Relaxed structures: R-3c LaAlO3(01-12) on Cmce Bi2TeO6(010)

1 cell of LaAlO3(01-12) on 1 of Bi2TeO6(010), with [01-1-1] along [100]; the film is strained by +0.4% and +0.4% in the plane and −0.2% along its normal. The learned potential PET-MAD placed the film on the substrate, for up to three pairs of terminations. DFT then relaxed up to 6 Å on each side of the interface, with the rest of the substrate held and the rest of the film rigid, and the same atoms of each slab alone.

The interface (10 Al, 12 Bi, 10 La, 66 O and 6 Te atoms), relaxed in r2SCAN+rVV10:
104
Lattice="5.362 0 0 0 5.3732 0 0 0 60.48" pbc="T T F"
O 1.271 0.973 7.617
O 3.954 1.718 7.615
Bi 2.907 0.309 8.666
Bi 0.225 2.377 8.674
O 5.21 0.562 9.939
O 2.529 2.119 9.942
O 4.227 3.772 11.258
O 1.545 4.286 11.257
Te 5.325 0.004 11.748
Te 2.643 2.679 11.749
O 3.744 1.099 12.215
O 1.063 1.587 12.212
O 2.681 3.08 13.585
O 0 4.98 13.585
Bi 0 2.739 14.6
Bi 2.681 5.321 14.6
O 1.341 1.343 15.905
O 4.021 1.343 15.905
O 1.341 4.03 15.867
O 4.021 4.03 15.867
Bi 0 0.052 17.173
Bi 2.681 2.635 17.173
O 2.681 0.393 18.187
O 0 2.293 18.187
O 1.341 4.03 19.567
O 4.021 4.03 19.567
Te 2.681 0 20.009
Te 0 2.687 20.009
O 1.341 1.343 20.451
O 4.021 1.343 20.451
O 0 3.08 21.831
O 2.681 4.98 21.831
Bi 2.681 2.739 22.845
Bi 0 5.321 22.845
O 1.341 4.03 24.113
O 4.021 4.03 24.113
O 1.341 1.343 24.151
O 4.021 1.343 24.151
Bi 2.681 0.052 25.419
Bi 0 2.635 25.419
O 0 0.393 26.433
O 2.681 2.293 26.433
O 1.598 4.255 27.844
O 4.325 3.759 27.861
Te 2.716 2.671 28.268
Te 0.031 5.366 28.258
O 3.817 1.059 28.688
O 1.123 1.581 28.691
O 2.824 3.139 30.061
O 0.099 4.919 30.116
Bi 5.143 2.94 30.922
Bi 2.493 5.157 31.84
O 1.216 3.587 32.362
O 3.939 3.749 32.433
O 2.49 0.414 33.87
La 2.519 2.842 34.249
Al 2.503 0.183 35.806
O 1.188 4.153 35.806
O 3.844 4.171 35.815
O 1.158 1.594 35.965
O 3.848 1.602 35.969
Al 5.192 2.917 36.071
O 2.494 0.09 37.736
La 5.191 0.222 37.685
La 2.512 2.903 37.829
O 5.19 3.033 37.842
O 3.906 1.485 39.56
O 1.225 1.612 39.58
Al 2.502 0.212 39.659
Al 5.184 2.896 39.692
O 3.78 4.179 39.76
O 1.1 4.304 39.767
La 5.181 0.212 41.552
O 2.503 0.345 41.553
O 5.175 2.766 41.553
La 2.499 2.898 41.554
O 1.223 4.176 43.34
O 3.902 4.306 43.346
Al 2.495 0.212 43.44
Al 5.176 2.898 43.439
O 1.088 1.493 43.532
O 3.771 1.617 43.539
O 2.484 0.08 45.326
La 5.17 0.212 45.326
La 2.49 2.899 45.324
O 5.174 3.031 45.326
O 3.894 1.489 47.112
O 1.211 1.62 47.119
Al 2.485 0.212 47.212
Al 5.166 2.899 47.212
O 3.759 4.179 47.305
O 1.079 4.304 47.312
O 5.162 2.728 49.031
La 2.473 2.896 49.057
La 5.154 0.196 49.186
O 2.489 0.364 49.156
Al 5.159 2.868 50.794
O 1.149 4.165 50.875
O 3.845 4.195 50.883
Al 2.478 0.305 51.116
O 1.132 1.647 51.119
O 3.786 1.684 51.116
La 2.482 3.159 52.632
O 2.483 5.265 52.903

The strained slab of R-3c LaAlO3(01-12) alone (10 Al, 10 La and 30 O atoms), relaxed in r2SCAN+rVV10:
50
Lattice="5.362 0 0 0 5.3732 0 0 0 32" pbc="T T F"
O 2.506 0.55 6.525
La 2.505 2.682 6.802
Al 2.503 0.13 8.306
O 1.182 4.106 8.293
O 3.839 4.12 8.298
O 1.144 1.591 8.56
O 3.846 1.604 8.57
Al 5.185 2.909 8.639
La 5.189 0.217 10.243
O 2.491 0.033 10.269
La 2.508 2.887 10.374
O 5.186 3.068 10.403
O 3.899 1.476 12.101
O 1.217 1.598 12.12
Al 2.498 0.194 12.206
Al 5.179 2.894 12.244
O 3.775 4.171 12.317
O 1.096 4.295 12.324
La 5.177 0.204 14.109
O 2.499 0.337 14.111
O 5.171 2.758 14.111
La 2.495 2.89 14.111
O 1.219 4.168 15.897
O 3.898 4.298 15.903
Al 2.491 0.204 15.997
Al 5.172 2.89 15.997
O 1.084 1.484 16.09
O 3.766 1.609 16.097
O 2.48 0.071 17.883
La 5.166 0.204 17.884
La 2.486 2.891 17.881
O 5.17 3.023 17.883
O 3.89 1.481 19.669
O 1.207 1.612 19.676
Al 2.481 0.203 19.769
Al 5.162 2.891 19.769
O 3.755 4.171 19.862
O 1.075 4.295 19.869
O 5.158 2.72 21.588
La 2.469 2.888 21.614
La 5.15 0.187 21.743
O 2.484 0.356 21.713
Al 5.155 2.86 23.351
O 1.145 4.157 23.432
O 3.841 4.186 23.44
Al 2.474 0.297 23.673
O 1.128 1.639 23.677
O 3.782 1.675 23.673
La 2.477 3.151 25.189
O 2.479 5.257 25.46
